Relaxed structures from a DFT study of one Mn atom on free-standing monolayer 1H-TaS2 with O in place of one S of the upper face

They can include metastable forms and reference structures, such as a clean host or a free molecule. Learned potentials proposed many of the starting structures, and made any amorphous part.

A slab (MnOS31Ta16, net moment 2 μB), relaxed in rev-vdW-DF2:
49
Lattice="13.3021 0 0 -6.6511 11.52 0 0 0 17" pbc="T T F"
S 13.291 0.009 6.566
S 3.348 0.012 6.7
S 6.638 0.013 6.742
S 9.962 0.007 6.701
S 4.99 2.877 6.728
S 11.626 2.883 6.742
S 0.007 5.749 6.735
S 3.327 5.763 6.723
S 6.654 5.77 6.71
S 9.957 5.765 6.727
S -1.662 8.635 6.745
S 1.657 8.622 6.713
S 4.996 8.638 6.721
S 8.297 8.631 6.687
S 1.674 2.89 6.781
S 8.3 2.883 6.762
Ta 1.624 0.897 8.211
Ta 11.67 0.926 8.21
Ta 6.674 9.658 8.231
Ta 8.333 0.94 8.303
Ta 4.968 0.974 8.302
Ta -0.026 3.846 8.309
Ta 3.391 3.879 8.302
Ta 6.616 3.892 8.307
Ta 9.977 3.866 8.296
Ta -1.664 6.674 8.294
Ta 1.672 6.704 8.296
Ta 5.004 6.695 8.292
Ta 8.289 6.733 8.288
Ta -3.378 9.607 8.258
Ta 0.04 9.602 8.288
Ta 3.323 9.602 8.267
O 6.632 11.459 9.32
S 8.298 2.884 9.842
S -1.681 8.649 9.816
S 5.02 8.686 9.813
S 8.279 8.68 9.839
S -3.376 11.511 9.836
S 3.386 11.508 9.837
S 6.637 0.003 9.86
S 1.719 2.867 9.884
S 4.999 2.876 9.881
S 11.576 2.868 9.914
S 0.005 5.757 9.874
S 3.333 5.783 9.874
S 6.656 5.788 9.882
S 9.951 5.783 9.861
S 1.673 8.636 9.856
Mn 0.005 1.514 10.434

A slab (MnOS31Ta16, net moment 3 μB), relaxed in rev-vdW-DF2:
49
Lattice="13.3021 0 0 -6.6511 11.52 0 0 0 17" pbc="T T F"
S -0.011 0.031 6.378
S 3.332 0.036 6.546
S 9.97 0.034 6.541
S 8.336 8.592 6.527
S 6.636 0.031 6.6
S 1.678 2.88 6.594
S 4.99 2.876 6.617
S 11.624 2.872 6.558
S 6.653 5.745 6.593
S 0.012 5.757 6.562
S 3.325 5.752 6.59
S 9.954 5.752 6.6
S -1.655 8.636 6.588
S 1.654 8.626 6.551
S 4.953 8.599 6.561
S 8.302 2.884 6.654
Ta 6.669 9.658 7.938
Ta 1.606 0.895 8.069
Ta 11.687 0.918 8.061
Ta -0.029 3.844 8.129
Ta -1.645 6.681 8.138
Ta 1.663 6.727 8.142
Ta -3.345 9.641 8.086
Ta 0.045 9.617 8.134
Ta 3.284 9.651 8.096
Ta 8.339 0.912 8.175
Ta 4.965 0.954 8.172
Ta 10.028 3.833 8.174
Ta 3.341 3.854 8.173
Ta 6.619 3.861 8.2
Ta 5.001 6.675 8.153
Ta 8.291 6.711 8.152
O 6.638 11.493 9.158
S 3.249 0 9.697
S 6.635 0.003 9.726
S 1.63 2.808 9.668
S 11.679 2.796 9.698
S 8.322 2.869 9.717
S 0.01 5.75 9.715
S 3.316 5.774 9.73
S 9.963 5.774 9.717
S 1.678 8.648 9.703
S -5.019 8.715 9.679
S -1.683 8.657 9.656
S 5.012 8.719 9.653
S 3.411 11.518 9.704
S 4.97 2.861 9.751
S 6.654 5.785 9.753
Mn 6.631 10.149 10.622

A slab (MnOS31Ta16, net moment 3 μB), relaxed in rev-vdW-DF2:
49
Lattice="13.3021 0 0 -6.6511 11.52 0 0 0 17" pbc="T T F"
Mn 1.729 1.019 6.256
S 6.605 11.493 7.293
S 11.607 2.878 7.523
S 8.293 8.611 7.521
S -3.286 11.518 7.541
S 6.648 0.012 7.588
S 9.979 0.017 7.567
S 1.678 2.921 7.562
S 4.996 2.883 7.572
S 8.31 2.888 7.619
S 0.005 5.771 7.561
S 3.33 5.767 7.58
S 6.658 5.76 7.589
S 9.953 5.76 7.566
S -1.66 8.637 7.587
S 1.662 8.631 7.556
S 4.997 8.633 7.589
Ta 1.566 0.89 9.1
Ta 11.703 0.972 9.077
Ta -0.072 3.84 9.11
Ta 10.024 3.856 9.144
Ta -1.673 6.677 9.133
Ta 1.664 6.724 9.141
Ta 8.319 6.74 9.14
Ta -3.383 9.572 9.104
Ta 0.038 9.6 9.141
Ta 3.306 9.61 9.129
Ta 6.703 9.657 9.083
Ta 8.323 0.935 9.161
Ta 5.009 0.996 9.158
Ta 6.618 3.849 9.166
Ta 3.387 3.863 9.159
Ta 4.991 6.694 9.159
O 6.596 11.502 10.024
S 3.269 0.004 10.637
S 1.634 2.837 10.618
S 10.054 0.009 10.681
S 11.652 2.817 10.694
S 4.979 2.872 10.744
S 8.327 2.885 10.695
S 0.003 5.747 10.693
S 3.314 5.77 10.725
S 6.667 5.779 10.721
S 9.963 5.769 10.712
S 1.671 8.637 10.717
S -1.684 8.652 10.664
S 5.027 8.697 10.663
S 8.269 8.68 10.694
S -0.011 11.518 10.717

A slab (MnOS31Ta16, net moment 3 μB), relaxed in rev-vdW-DF2:
49
Lattice="13.3021 0 0 -6.6511 11.52 0 0 0 17" pbc="T T F"
S -6.355 11.348 6.701
S -1.678 3.23 6.817
S 3.013 11.356 6.816
S 3.363 0.017 7.123
S 6.59 0.007 7.112
S 1.69 2.867 7.103
S 4.974 2.881 7.14
S 8.288 2.894 7.114
S 0.025 5.8 7.122
S 3.338 5.752 7.109
S 6.642 5.771 7.14
S 9.94 5.808 7.112
S 1.64 8.597 7.123
S 5.012 8.622 7.103
S 8.317 8.598 7.124
S -1.662 8.638 7.153
Ta 11.65 0.952 7.276
Ta 1.614 0.91 8.63
Ta 8.276 0.947 8.639
Ta 0.008 3.834 8.628
Ta 9.967 3.878 8.639
Ta 3.334 9.596 8.628
Ta 6.669 9.666 8.631
Ta 4.995 0.979 8.713
Ta 3.342 3.879 8.707
Ta 6.607 3.864 8.712
Ta -1.672 6.68 8.688
Ta 1.709 6.692 8.695
Ta 4.962 6.685 8.707
Ta 8.3 6.703 8.712
Ta -3.35 9.614 8.678
Ta 0.029 9.627 8.688
Mn 11.878 0.821 9.527
O -6.48 11.42 9.674
S 3.276 0.019 10.235
S 1.625 2.816 10.209
S -1.656 2.917 10.185
S 8.344 2.861 10.21
S 0.01 5.738 10.23
S -1.666 8.641 10.225
S 1.686 8.641 10.229
S 5.024 8.703 10.209
S 8.272 8.671 10.235
S 3.295 11.494 10.187
S 6.659 0.015 10.26
S 4.971 2.878 10.283
S 9.967 5.744 10.26
S 3.322 5.761 10.299
S 6.644 5.774 10.283

A slab (MnOS31Ta16), relaxed in rev-vdW-DF2:
49
Lattice="13.3021 0 0 -6.6511 11.52 0 0 0 17" pbc="T T F"
S -1.627 3.096 6.77
S 3.166 11.399 6.77
S 8.267 2.919 6.868
S -3.332 5.812 6.919
S -0.039 11.518 6.919
S -0.001 0.013 6.951
S 3.292 0.024 7.041
S 1.663 2.852 7.022
S 4.94 2.905 7.001
S 0.025 5.806 6.988
S 3.332 5.769 6.998
S 6.616 5.807 7.001
S -1.645 8.642 6.978
S 1.646 8.614 6.987
S 5.024 8.672 7.023
S 8.286 8.675 7.04
Ta 11.404 1.108 8.034
Ta 8.28 1.02 8.437
Ta 9.92 3.856 8.437
Ta 5.053 0.965 8.543
Ta 6.693 3.828 8.519
Ta 0.01 3.871 8.514
Ta -1.693 6.706 8.539
Ta 8.354 6.681 8.543
Ta 3.314 9.594 8.514
Ta 0.008 9.651 8.539
Ta 1.626 0.932 8.624
Ta 3.315 3.869 8.579
Ta 1.689 6.718 8.574
Ta 4.968 6.733 8.579
Ta -3.267 9.578 8.559
Ta 6.668 9.664 8.624
O -6.171 11.256 9.855
S 10.01 0.05 9.987
S 11.626 2.841 9.987
S 3.382 0.008 10.111
S 6.708 0.034 10.098
S 1.633 2.873 10.143
S 4.99 2.9 10.098
S 8.331 2.882 10.058
S 9.987 5.711 10.098
S -0.003 5.761 10.106
S 6.645 5.767 10.097
S -4.957 8.606 10.111
S -1.616 8.625 10.117
S 1.67 8.66 10.107
S 4.991 8.687 10.143
Mn 12.247 0.616 10.23
S 3.326 5.772 10.16

A slab (MnOS31Ta16, net moment 3 μB), relaxed in rev-vdW-DF2:
49
Lattice="13.3021 0 0 -6.6511 11.52 0 0 0 17" pbc="T T F"
S 2.728 10.899 6.413
S 13.031 0.181 7.138
S 8.655 2.792 7.074
S 5.1 8.604 7.095
S 1.455 8.43 7.197
S -0.224 11.46 7.159
Ta 10.624 1.092 7.276
S 5.008 2.888 7.267
S -3.256 5.741 7.347
S 3.362 5.734 7.258
S 6.739 5.73 7.26
S -1.728 8.598 7.33
S -5.011 8.68 7.283
S 3.224 0.039 7.363
S 1.738 2.932 7.389
S -1.425 3.106 7.399
S 0.034 5.755 7.432
Ta 3.283 9.456 8.438
Ta 8.093 0.923 8.595
Ta 6.763 3.756 8.774
Ta 4.996 6.711 8.768
Ta 8.355 6.726 8.848
Ta -0.028 9.587 8.816
Ta 6.63 9.734 8.759
Ta 4.987 0.993 8.86
Ta 3.437 3.886 8.892
Ta 10.087 3.861 8.938
Ta 1.772 6.701 8.903
Ta -3.355 9.604 8.891
Ta 1.606 1.05 8.959
Ta -1.665 6.723 8.961
Mn 12.23 1.347 9.078
Ta 0.165 3.903 9.058
S 10.206 0.104 9.528
O -6.512 11.499 9.835
S 4.964 8.769 10.207
S 8.397 2.726 10.312
S 6.69 5.72 10.33
S 1.76 8.746 10.293
S 3.319 0.022 10.445
S 5.114 2.907 10.406
S 8.216 8.707 10.389
S 0.04 11.492 10.362
S 9.964 5.747 10.486
S 3.467 5.813 10.454
S 0.083 5.875 10.536
S -1.656 8.693 10.453
S -1.51 2.931 10.587
S 1.848 2.896 10.552

A slab (MnOS31Ta16, net moment 3 μB), relaxed in rev-vdW-DF2:
49
Lattice="13.3021 0 0 -6.6511 11.52 0 0 0 17" pbc="T T F"
S 2.642 11.123 6.461
S 6.027 11.458 6.508
S -1.428 3.172 6.812
S 4.992 8.542 6.833
S 8.601 2.78 6.947
S -3.27 5.789 7.027
S 1.464 8.469 6.986
S -4.951 8.706 7.016
S 3.327 5.681 7.088
S 6.729 5.724 7.051
S 0.069 5.798 7.131
S -1.715 8.643 7.108
S -0.282 11.486 7.052
S 4.986 2.872 7.182
S 1.675 2.759 7.298
S 3.216 0.058 7.369
Ta 10.727 1.125 7.432
Mn -0.199 1.488 8.041
Ta 3.232 9.467 8.284
Ta 6.607 9.705 8.333
Ta 8.045 0.904 8.497
Ta 4.991 6.708 8.549
Ta 6.754 3.771 8.622
Ta 10.087 3.938 8.597
Ta 8.374 6.733 8.591
Ta 0.103 4.031 8.747
Ta -1.657 6.739 8.677
Ta 1.747 6.722 8.691
Ta -3.294 9.569 8.749
Ta -0.036 9.556 8.656
Ta 5.031 1.008 8.818
Ta 3.417 3.886 8.794
O 0.407 0.012 9.152
Ta 2.002 1.163 9.219
S 10.064 0.014 9.548
S 11.763 2.401 9.686
S 5.019 8.806 9.92
S 8.464 2.811 10.108
S 6.712 5.789 10.115
S 1.755 8.724 10.127
S 8.163 8.746 10.1
S -3.31 5.743 10.214
S 5.144 2.981 10.304
S 0.024 5.85 10.314
S 3.463 5.875 10.259
S -1.635 8.615 10.279
S 0.061 11.468 10.275
S 1.782 3.119 10.539
S -3.165 11.388 10.532

A slab (MnOS31Ta16, net moment 2 μB), relaxed in rev-vdW-DF2:
49
Lattice="13.3021 0 0 -6.6511 11.52 0 0 0 17" pbc="T T F"
Mn -0.005 1.951 6.509
S 6.653 11.305 6.89
S 1.834 2.934 7.179
S 11.465 2.943 7.178
S 0.001 5.787 7.204
S 1.664 8.614 7.25
S -3.29 11.512 7.191
S 3.289 11.512 7.192
S 6.646 0.005 7.251
S 5.025 2.88 7.313
S 8.265 2.88 7.323
S 6.646 5.748 7.298
S 3.367 5.763 7.27
S 9.929 5.771 7.278
S -1.665 8.621 7.257
S 5.002 8.572 7.275
S 8.295 8.569 7.268
Ta 1.617 0.847 8.685
Ta 11.684 0.856 8.681
Ta 0.002 3.839 8.726
Ta 4.983 0.934 8.832
Ta 8.322 0.924 8.832
Ta -1.671 6.67 8.804
Ta 1.683 6.674 8.806
Ta -3.361 9.611 8.781
Ta 0.014 9.612 8.804
Ta 3.349 9.607 8.784
Ta 6.656 9.653 8.776
Ta 3.381 3.877 8.867
Ta 6.64 3.883 8.909
Ta 9.922 3.877 8.867
Ta 5.005 6.678 8.884
Ta 8.278 6.682 8.882
O -0.006 0.029 9.652
S 3.244 0.009 10.337
S 10.059 0.009 10.336
S 1.616 2.784 10.261
S 11.682 2.788 10.258
S -0.001 5.725 10.342
S -1.679 8.632 10.34
S 4.969 2.834 10.432
S 8.32 2.835 10.423
S -3.308 5.768 10.43
S 3.299 5.758 10.439
S 1.675 8.625 10.35
S 5.02 8.691 10.368
S 8.278 8.691 10.372
S -0.006 11.499 10.399
S 6.647 5.775 10.491

A slab (MnOS31Ta16, net moment 2 μB), relaxed in rev-vdW-DF2:
49
Lattice="13.3021 0 0 -6.6511 11.52 0 0 0 17" pbc="T T F"
Mn -4.953 10.542 6.507
S 13.122 0.104 6.9
S 3.475 0.112 7.184
S 1.686 2.91 7.202
S 8.29 8.456 7.179
S -1.631 8.623 7.215
S 4.974 8.607 7.202
S 6.685 0.028 7.282
S 9.935 0.046 7.294
S 5.019 2.912 7.318
S 8.313 2.882 7.318
S 11.579 2.894 7.29
S 6.64 5.719 7.322
S 9.969 5.717 7.281
S -0.009 5.765 7.265
S 3.34 5.751 7.256
S 1.653 8.647 7.263
Ta 1.562 0.964 8.688
Ta -3.318 9.591 8.734
Ta 6.599 9.684 8.686
Ta 11.711 0.922 8.798
Ta 0.01 3.804 8.793
Ta 3.312 3.845 8.84
Ta -1.696 6.723 8.815
Ta 1.696 6.706 8.815
Ta 4.975 6.732 8.84
Ta -0.017 9.625 8.816
Ta 3.359 9.606 8.795
Ta 5.057 0.989 8.87
Ta 8.293 0.989 8.897
Ta 6.687 3.817 8.916
Ta 9.944 3.844 8.896
Ta 8.327 6.653 8.87
O -6.617 11.499 9.667
S 3.232 0.002 10.267
S 1.641 2.798 10.344
S 5.05 8.702 10.344
S 8.264 8.721 10.269
S 10.042 0.002 10.379
S 11.67 2.823 10.382
S 4.951 2.885 10.439
S -3.309 5.783 10.446
S -0.007 5.75 10.355
S 3.317 5.764 10.412
S 6.63 5.791 10.436
S -1.688 8.655 10.351
S 1.667 8.652 10.359
S -0.012 11.494 10.446
S 8.331 2.872 10.493

A slab (MnOS31Ta16, net moment 2 μB), relaxed in rev-vdW-DF2:
49
Lattice="13.3021 0 0 -6.6511 11.52 0 0 0 17" pbc="T T F"
S -6.646 11.516 6.562
S 6.649 0.008 6.714
S 9.969 0.018 6.715
S 1.682 2.893 6.697
S 4.986 2.889 6.739
S 8.316 2.88 6.709
S 11.619 2.878 6.711
S -0.012 5.776 6.732
S 3.335 5.753 6.726
S 6.643 5.757 6.743
S 9.968 5.757 6.714
S -1.676 8.649 6.733
S 1.642 8.643 6.728
S 4.988 8.619 6.697
S 3.334 0.011 6.764
S 8.307 8.628 6.759
Ta 11.706 0.926 8.233
Ta 1.596 0.957 8.21
Ta 6.623 9.658 8.21
Ta 5.042 0.982 8.296
Ta 8.297 0.985 8.288
Ta 0.003 3.812 8.259
Ta 3.315 3.836 8.299
Ta 6.685 3.816 8.306
Ta 9.95 3.841 8.288
Ta -1.699 6.727 8.291
Ta 1.688 6.711 8.285
Ta 4.983 6.732 8.299
Ta 8.325 6.67 8.296
Ta -3.322 9.593 8.305
Ta -0.022 9.626 8.291
Ta 3.348 9.606 8.26
O 13.251 0.028 9.329
S 10.021 0.013 9.813
S 1.628 2.839 9.837
S 11.65 2.836 9.816
S -0.009 5.753 9.825
S 1.663 8.652 9.83
S 5.007 8.693 9.837
S 6.669 0.004 9.873
S 3.344 0.06 9.891
S 4.987 2.895 9.863
S 8.332 2.871 9.879
S 9.982 5.742 9.873
S 3.324 5.76 9.869
S 6.639 5.754 9.858
S -1.668 8.644 9.868
S 8.27 8.593 9.895
Mn -5.331 10.759 10.438

A slab (MnOS31Ta16, net moment 2 μB), relaxed in rev-vdW-DF2:
49
Lattice="13.3021 0 0 -6.6511 11.52 0 0 0 17" pbc="T T F"
S 1.679 3.081 6.843
S 4.823 8.527 6.838
S -6.545 11.457 6.812
S 3.314 5.769 6.936
S -1.511 8.553 6.858
S 6.657 0.015 6.954
S 10.01 0.05 6.988
S 11.609 2.828 6.988
S 4.99 2.853 6.985
S 8.322 2.873 7.007
S 0.01 5.772 6.953
S 6.67 5.764 6.978
S 9.962 5.753 6.957
S 1.658 8.624 6.954
S -4.991 8.731 6.969
S -3.413 11.488 6.969
Ta 6.23 9.447 8.448
Mn -5.013 10.573 8.387
Ta 4.963 0.903 8.527
Ta 11.82 0.859 8.548
Ta 1.572 1.399 8.451
Ta -0.077 3.87 8.517
Ta 3.395 3.911 8.534
Ta -1.682 6.637 8.53
Ta 4.965 6.628 8.533
Ta 1.662 6.72 8.533
Ta 8.331 6.771 8.526
Ta -2.942 9.394 8.507
Ta 0.064 9.652 8.53
Ta 3.263 9.655 8.516
Ta 8.294 0.947 8.558
Ta 6.642 3.85 8.559
Ta 9.975 3.857 8.557
O -6.515 11.439 9.448
S -5.045 8.825 9.964
S -3.52 11.485 9.967
S 6.631 0.002 10.124
S 10.031 0.024 10.098
S 4.965 2.838 10.096
S 11.642 2.823 10.096
S 8.321 2.874 10.112
S 0.011 5.765 10.101
S 3.306 5.775 10.134
S 6.67 5.794 10.1
S 9.96 5.783 10.12
S 1.665 8.627 10.101
S 1.644 3.008 10.158
S -1.534 8.566 10.188
S 4.871 8.596 10.16

A slab (MnOS31Ta16, net moment 3 μB), relaxed in rev-vdW-DF2:
49
Lattice="13.3021 0 0 -6.6511 11.52 0 0 0 17" pbc="T T F"
S 6.53 11.44 6.735
S 1.693 3.046 6.848
S -3.142 11.441 6.803
S 6.673 0.023 6.933
S 9.965 0.017 6.888
S 8.325 2.881 6.942
S 11.648 2.862 6.936
S -0.013 5.75 6.908
S 3.359 5.76 6.936
S 6.673 5.756 6.92
S 9.968 5.754 6.927
S -4.983 8.646 6.931
S -1.67 8.616 6.92
S 1.657 8.626 6.93
S 4.996 8.604 6.902
S 5.003 2.869 6.961
Mn 1.688 0.944 7.369
Ta 11.66 0.903 8.443
Ta 3.353 9.619 8.448
Ta 6.638 9.632 8.44
Ta 4.991 0.925 8.509
Ta 8.343 0.966 8.494
Ta 0.01 3.843 8.486
Ta 3.341 3.843 8.509
Ta 6.691 3.874 8.515
Ta 9.968 3.855 8.505
Ta -1.668 6.693 8.478
Ta 1.659 6.669 8.476
Ta 5.038 6.699 8.492
Ta 8.311 6.692 8.503
Ta -3.304 9.629 8.482
Ta -0.027 9.615 8.476
Ta 1.466 0.821 9.627
O 6.434 11.381 9.647
S -1.617 2.805 10.038
S -0.013 5.76 10.048
S 3.348 5.784 10.049
S -1.664 8.612 10.033
S 1.674 8.637 9.998
S -5.016 8.707 10.038
S 5.001 8.657 10.017
S 3.364 11.511 10.034
S 6.685 0.001 10.053
S 4.999 2.866 10.063
S 8.335 2.868 10.072
S -3.316 5.766 10.072
S 6.666 5.773 10.091
S 1.667 3.081 10.233
S -3.128 11.401 10.265

A slab (MnOS31Ta16), relaxed in rev-vdW-DF2:
49
Lattice="13.3021 0 0 -6.6511 11.52 0 0 0 17" pbc="T T F"
S 0.263 0.582 6.493
S 1.657 3.674 6.463
S 11.541 2.927 6.825
S -3.193 11.165 6.804
S 4.737 2.671 6.948
S 8.233 2.832 7.049
S -0.052 6.022 6.986
S 3.434 6.025 7.048
S -0.006 11.458 7.022
S 3.356 11.458 7.01
S 9.896 5.797 7.08
S -1.665 8.557 7.129
S 1.687 8.683 7.104
S 6.642 5.765 7.177
S 8.206 8.689 7.297
Ta 2.262 1.671 7.436
S 5.088 8.704 7.363
Mn -5.268 10.938 8.01
Ta 11.754 0.941 8.318
Ta -0.079 3.984 8.278
Ta 9.964 3.845 8.544
Ta 3.411 4.113 8.495
Ta 5.014 0.8 8.596
Ta 8.29 0.897 8.59
Ta 6.535 3.784 8.622
Ta -1.722 6.634 8.684
Ta 1.641 6.77 8.651
Ta -3.201 9.415 8.748
Ta 0.018 9.593 8.673
Ta 3.282 9.596 8.743
Ta 8.3 6.621 8.792
Ta 5.018 6.661 8.816
O 6.462 11.16 9.138
Ta 6.655 9.203 9.213
S 1.627 2.804 9.545
S 2.829 0.143 9.661
S -1.54 2.764 9.91
S 10.141 0.082 10.095
S 4.847 2.781 10.105
S 8.302 2.812 10.113
S 0.022 5.641 10.119
S -0.024 11.515 10.215
S 6.658 5.574 10.304
S 9.998 5.58 10.259
S 3.249 5.739 10.273
S -1.595 8.566 10.311
S 1.625 8.628 10.273
S -4.844 8.419 10.537
S 4.789 8.573 10.526

A slab (MnOS31Ta16, net moment 2 μB), relaxed in rev-vdW-DF2:
49
Lattice="13.3021 0 0 -6.6511 11.52 0 0 0 17" pbc="T T F"
Mn 1.731 0.983 6.263
S 6.588 11.478 7.298
S 1.665 2.904 7.549
S 11.586 2.863 7.543
S 8.281 8.596 7.532
S 9.957 0.002 7.597
S 4.977 2.871 7.585
S 8.304 2.869 7.596
S 3.322 5.742 7.576
S 6.64 5.742 7.612
S 9.947 5.734 7.552
S -0.017 5.756 7.585
S -1.668 8.618 7.568
S 1.638 8.624 7.571
S 4.99 8.616 7.576
S -3.296 11.497 7.56
S -0.008 11.509 7.576
Ta 1.543 0.889 9.101
Ta 11.712 0.95 9.097
Ta -0.064 3.801 9.113
Ta 9.969 3.85 9.146
Ta -1.725 6.692 9.134
Ta 1.677 6.705 9.142
Ta 8.336 6.712 9.144
Ta -3.372 9.529 9.112
Ta -0.015 9.593 9.143
Ta 3.319 9.567 9.133
Ta 6.681 9.641 9.081
Ta 5.027 0.976 9.162
Ta 8.268 0.954 9.164
Ta 3.349 3.841 9.161
Ta 6.636 3.801 9.17
Ta 4.96 6.699 9.16
O 6.595 11.475 10.04
S 1.622 2.816 10.637
S -3.395 11.504 10.623
S 11.625 2.812 10.69
S 4.96 2.864 10.737
S 8.323 2.869 10.723
S -0.019 5.734 10.674
S 3.304 5.746 10.732
S 9.96 5.744 10.731
S 6.647 5.761 10.704
S -1.69 8.631 10.69
S 1.646 8.629 10.706
S 5.022 8.683 10.679
S 8.251 8.663 10.689
S -0.016 11.491 10.736
S 3.372 11.516 10.67

A slab (OS31Ta16), relaxed in rev-vdW-DF2:
48
Lattice="13.3021 0 0 -6.6511 11.52 0 0 0 17" pbc="T T F"
S -6.649 11.519 6.814
S 3.314 0.022 7.045
S 6.65 0.009 7.027
S 9.972 0.024 7.042
S 1.691 2.876 7.003
S 11.614 2.877 7.028
S -0.008 5.764 7.033
S 3.339 5.751 7.01
S 9.966 5.754 7.024
S -1.663 8.644 7.008
S 1.654 8.648 7.025
S 5.008 8.623 7.002
S 8.289 8.64 7.03
S 4.982 2.88 7.061
S 8.313 2.883 7.054
S 6.651 5.766 7.07
Ta 1.548 0.948 8.548
Ta 11.742 0.919 8.546
Ta 6.62 9.704 8.542
Ta 5.002 0.951 8.614
Ta 8.29 0.962 8.613
Ta 0.024 3.806 8.562
Ta 6.652 3.832 8.631
Ta 3.309 3.864 8.606
Ta 9.972 3.859 8.611
Ta -1.688 6.732 8.584
Ta 1.7 6.709 8.58
Ta 4.952 6.73 8.606
Ta 8.34 6.729 8.612
Ta -3.323 9.588 8.577
Ta -0.016 9.61 8.586
Ta 3.359 9.58 8.565
O -6.629 11.499 9.552
S 3.251 0.008 10.122
S 10.037 0.006 10.116
S 1.651 2.832 10.147
S 11.66 2.83 10.125
S -0.004 5.751 10.118
S 1.667 8.65 10.129
S 5.029 8.681 10.146
S 8.267 8.701 10.131
S 4.964 2.874 10.175
S 8.33 2.875 10.184
S -3.315 5.764 10.183
S 3.319 5.763 10.186
S 6.648 5.785 10.164
S -1.668 8.645 10.155
S 0.001 11.506 10.184
